Relaxed surfaces of Ta2C (P-3m1)

Miller indices refer to the conventional cell with roughly a = 3.1 Å, c = 5.0 Å. A slab's termination, or an adsorbate's site, needn't be the most stable one. Unless it was free, the lattice is the bulk crystal's, which may come from another functional.

A (0001) slab with H added as an adsorbate (C6HTa12), relaxed in RPBE with the first 9 atoms held:
19
Lattice="0 5.432 0 -4.7042 2.716 0 0 0 22.4009" pbc="T T F"
Ta -1.568 0.905 6.232
Ta -3.136 3.621 6.232
Ta 0 3.621 6.232
C 0 0 7.445
C -1.568 2.716 7.445
C -3.136 5.432 7.445
Ta -3.136 1.811 8.694
Ta 0 1.811 8.694
Ta -1.568 4.527 8.694
Ta -1.568 0.905 11.186
Ta -3.136 3.622 11.206
Ta 0 3.621 11.206
C -0.016 0.009 12.441
C -1.568 2.698 12.441
C -3.121 5.441 12.441
Ta -3.146 1.816 13.66
Ta -4.695 4.532 13.661
Ta -1.568 4.516 13.661
H -1.568 0.905 14.647

A (0001) slab with H added as an adsorbate (C6HTa12), relaxed in RPBE with the first 9 atoms held:
19
Lattice="0 5.432 0 -4.7042 2.716 0 0 0 22.4009" pbc="T T F"
Ta -1.568 0.905 6.232
Ta -3.136 3.621 6.232
Ta 0 3.621 6.232
C 0 0 7.445
C -1.568 2.716 7.445
C -3.136 5.432 7.445
Ta -3.136 1.811 8.694
Ta 0 1.811 8.694
Ta -1.568 4.527 8.694
Ta -1.576 0.91 11.196
Ta -3.128 3.626 11.196
Ta 0 3.612 11.196
C 0 0 12.388
C -1.568 2.716 12.462
C -3.136 5.432 12.462
Ta -3.161 1.825 13.67
Ta 0 1.781 13.67
Ta -1.543 4.541 13.67
H 0 0 14.798
